Relaxed surfaces of TaCoZn2 (Fm-3m)

Miller indices refer to the conventional cell with roughly a = 6.0 Å. A slab's termination, or an adsorbate's site, needn't be the most stable one. Unless it was free, the lattice is the bulk crystal's, which may come from another functional.

A (100) slab (8 Co, 8 Ta and 16 Zn atoms, net moment 0.4 μB), relaxed in r2SCAN with the first 12 atoms held:
32
Lattice="4.295 0 0 0 8.5065 0 0 0 26.988" pbc="T T F"
Zn 2.147 0.038 11.971
Zn 0 2.131 11.995
Zn 2.147 4.291 11.971
Zn 0 6.384 11.995
Co 0 0.042 13.494
Ta 2.147 2.169 13.494
Co 0 4.295 13.494
Ta 2.147 6.422 13.494
Zn 2.147 0.046 15.017
Zn 0 2.207 14.993
Zn 2.147 4.299 15.017
Zn 0 6.46 14.993
Zn 0 0.939 7.137
Co 0 3.375 7.825
Ta 2.147 2.19 8.347
Zn 2.147 4.926 8.687
Zn 2.147 7.952 8.737
Zn 0 6.517 9.318
Ta 0 0.786 9.798
Ta 0 3.841 10.096
Co 2.147 2.229 10.697
Co 2.147 6.408 10.698
Co 2.147 2.189 16.329
Co 2.147 6.455 16.264
Ta 0 4.751 16.889
Ta 0 8.076 16.932
Zn 0 2.159 17.779
Zn 2.147 3.723 18.29
Zn 2.147 0.694 18.38
Ta 2.147 6.461 18.546
Co 0 7.677 19.149
Zn 0 5.097 19.504

A (100) slab (8 Co, 8 Ta and 16 Zn atoms), relaxed in r2SCAN with the first 16 atoms held:
32
Lattice="4.295 0 0 0 8.5065 0 0 0 25.4892" pbc="T T F"
Zn 0 2.123 10.472
Zn 2.147 4.215 10.496
Zn 0 6.376 10.472
Zn 2.147 8.469 10.496
Ta 0 0 11.995
Co 2.147 2.127 11.995
Ta 0 4.253 11.995
Co 2.147 6.38 11.995
Zn 2.147 0.038 13.494
Zn 0 2.131 13.518
Zn 2.147 4.291 13.494
Zn 0 6.384 13.518
Co 0 0.042 15.017
Ta 2.147 2.169 15.017
Co 0 4.295 15.017
Ta 2.147 6.422 15.017
Zn 0 2.079 7.416
Zn 2.147 4.186 7.4
Zn 0 6.332 7.416
Zn 2.147 8.44 7.4
Ta 2.147 2.064 8.942
Ta 2.147 6.317 8.942
Co 0 4.244 8.987
Co 0 8.497 8.987
Zn 0 2.551 16.612
Zn 2.147 4.196 16.612
Zn 0 6.805 16.612
Zn 2.147 8.449 16.612
Co 2.147 1.947 17.826
Co 2.147 6.2 17.826
Ta 0 0.555 18.099
Ta 0 4.808 18.099

A (111) slab (8 Co, 8 Ta and 16 Zn atoms), relaxed in r2SCAN with the first 14 atoms held:
32
Lattice="4.295 0 0 0 7.4391 0 0 0 28.7225" pbc="T T F"
Zn 0 2.48 11.749
Zn 2.147 6.199 11.749
Co 0 0 12.633
Co 2.147 3.72 12.633
Zn 2.147 1.24 13.518
Zn 0 4.959 13.518
Ta 0 2.48 14.361
Ta 2.147 6.199 14.361
Zn 0 0 15.204
Zn 2.147 3.72 15.204
Co 2.147 1.24 16.089
Co 0 4.959 16.089
Zn 0 2.48 16.974
Zn 2.147 6.199 16.974
Zn 2.147 4.009 7.426
Zn 0 7.226 7.821
Co 0 4.861 8.527
Co 2.147 1.216 8.64
Ta 0 2.512 8.579
Zn 2.147 6.129 9.017
Ta 2.147 3.481 10.106
Zn 0 0.355 10.267
Ta 0 5.029 10.864
Ta 2.147 3.65 17.859
Zn 2.147 0.885 18.455
Ta 0 5.198 18.616
Zn 0 2.55 19.706
Co 0 0.024 20.083
Ta 2.147 6.166 20.143
Co 2.147 3.818 20.196
Zn 2.147 1.452 20.901
Zn 0 4.671 21.297

A (211) slab (18 Co, 18 Ta and 36 Zn atoms), relaxed in r2SCAN with the first 24 atoms held:
72
Lattice="4.295 0 0 0 20.7337 0 0 0 24.8188" pbc="T T F"
Ta 2.147 0 11.17
Zn 2.147 2.613 11.17
Co 2.147 5.183 11.17
Zn 2.147 7.754 11.17
Ta 2.147 10.367 11.17
Zn 2.147 12.979 11.17
Co 2.147 15.55 11.17
Zn 2.147 18.121 11.17
Co 0 1.728 12.409
Zn 0 4.299 12.409
Ta 0 6.911 12.409
Zn 0 9.524 12.409
Co 0 12.095 12.409
Zn 0 14.665 12.409
Ta 0 17.278 12.409
Zn 0 19.891 12.409
Zn 2.147 0.843 13.649
Ta 2.147 3.456 13.649
Zn 2.147 6.068 13.649
Co 2.147 8.639 13.649
Zn 2.147 11.21 13.649
Ta 2.147 13.822 13.649
Zn 2.147 16.435 13.649
Co 2.147 19.006 13.649
Zn 0 7.472 7.528
Zn 0 17.839 7.528
Zn 0 2.342 7.568
Zn 0 12.709 7.568
Zn 2.147 3.442 7.685
Zn 2.147 13.809 7.685
Co 0 4.934 7.822
Co 0 15.301 7.822
Ta 0 10.144 7.982
Ta 0 20.511 7.982
Co 2.147 1.029 8.631
Ta 2.147 5.894 8.606
Co 2.147 11.396 8.631
Ta 2.147 16.26 8.606
Zn 2.147 8.711 8.652
Zn 2.147 19.078 8.652
Ta 0 3.97 9.878
Zn 0 6.631 9.918
Ta 0 14.336 9.878
Zn 0 16.998 9.918
Zn 0 1.266 10.067
Co 0 9.019 10.102
Zn 0 11.633 10.067
Co 0 19.386 10.102
Co 0 4.803 14.717
Co 0 15.17 14.717
Zn 0 2.19 14.752
Zn 0 12.557 14.752
Zn 0 7.192 14.901
Ta 0 9.853 14.941
Zn 0 17.559 14.901
Ta 0 20.22 14.941
Co 2.147 2.427 16.188
Zn 2.147 5.111 16.167
Ta 2.147 7.929 16.213
Co 2.147 12.794 16.188
Zn 2.147 15.478 16.167
Ta 2.147 18.296 16.213
Ta 0 3.678 16.837
Ta 0 14.045 16.837
Co 0 8.888 16.997
Co 0 19.255 16.997
Zn 2.147 0.013 17.134
Zn 2.147 10.38 17.134
Zn 0 1.113 17.251
Zn 0 6.351 17.29
Zn 0 11.48 17.251
Zn 0 16.717 17.29

A (331) slab (16 Co, 16 Ta and 32 Zn atoms, net moment 0.1 μB), relaxed in r2SCAN with the first 22 atoms held:
64
Lattice="8.5899 0 0 2.1475 9.2842 0 0 0 25.9755" pbc="T T F"
Zn 2.147 4.429 11.271
Zn 6.442 4.429 11.271
Co 4.295 2.942 11.603
Co 8.59 2.942 11.603
Zn 2.147 1.455 11.935
Zn 6.442 1.455 11.935
Ta 0 0 12.296
Ta 4.295 0 12.296
Zn 4.295 7.829 12.656
Zn 8.59 7.829 12.656
Co 2.147 6.342 12.988
Co 6.442 6.342 12.988
Zn 4.295 4.856 13.32
Zn 8.59 4.856 13.32
Ta 2.147 3.4 13.68
Ta 6.442 3.4 13.68
Zn 4.295 1.945 14.04
Zn 8.59 1.945 14.04
Co 2.147 0.458 14.372
Co 6.442 0.458 14.372
Zn 2.147 8.256 14.704
Zn 6.442 8.256 14.704
Zn 8.475 4.288 7.617
Zn 4.383 5.819 7.608
Zn 2.311 0.806 7.734
Co 8.553 1.775 7.731
Zn 6.507 0.33 7.953
Zn 8.655 7.061 8.27
Ta 2.967 7.925 8.335
Ta 5.89 7.936 8.588
Zn 4.184 3.717 9.017
Co 6.349 5.41 9.003
Co 2.23 5.524 8.975
Ta 6.941 2.77 9.303
Ta 1.443 2.79 9.35
Zn 4.144 1.252 9.693
Zn 8.427 0.64 9.847
Ta 8.594 5.131 10.1
Co 4.249 8.718 10.296
Co 8.174 8.958 10.294
Ta 4.247 6.137 10.374
Zn 10.264 7.297 10.651
Zn 6.809 7.074 10.833
Zn 1.781 5.61 15.143
Zn 6.916 5.388 15.324
Ta 4.343 6.548 15.602
Co 9.006 3.726 15.681
Co 4.341 3.966 15.679
Ta 8.586 7.553 15.875
Zn 6.606 2.76 16.128
Zn 2.298 2.148 16.283
Ta 4.999 0.611 16.625
Ta 8.091 0.63 16.673
Co 6.36 7.161 17.001
Co 2.241 7.274 16.972
Zn 4.406 8.967 16.958
Ta 2.7 4.749 17.388
Ta 5.622 4.759 17.64
Zn 8.525 5.624 17.706
Zn 8.525 3.071 18.023
Co 6.48 1.625 18.245
Zn 4.132 2.594 18.242
Zn 4.206 6.865 18.368
Zn 8.705 8.397 18.358
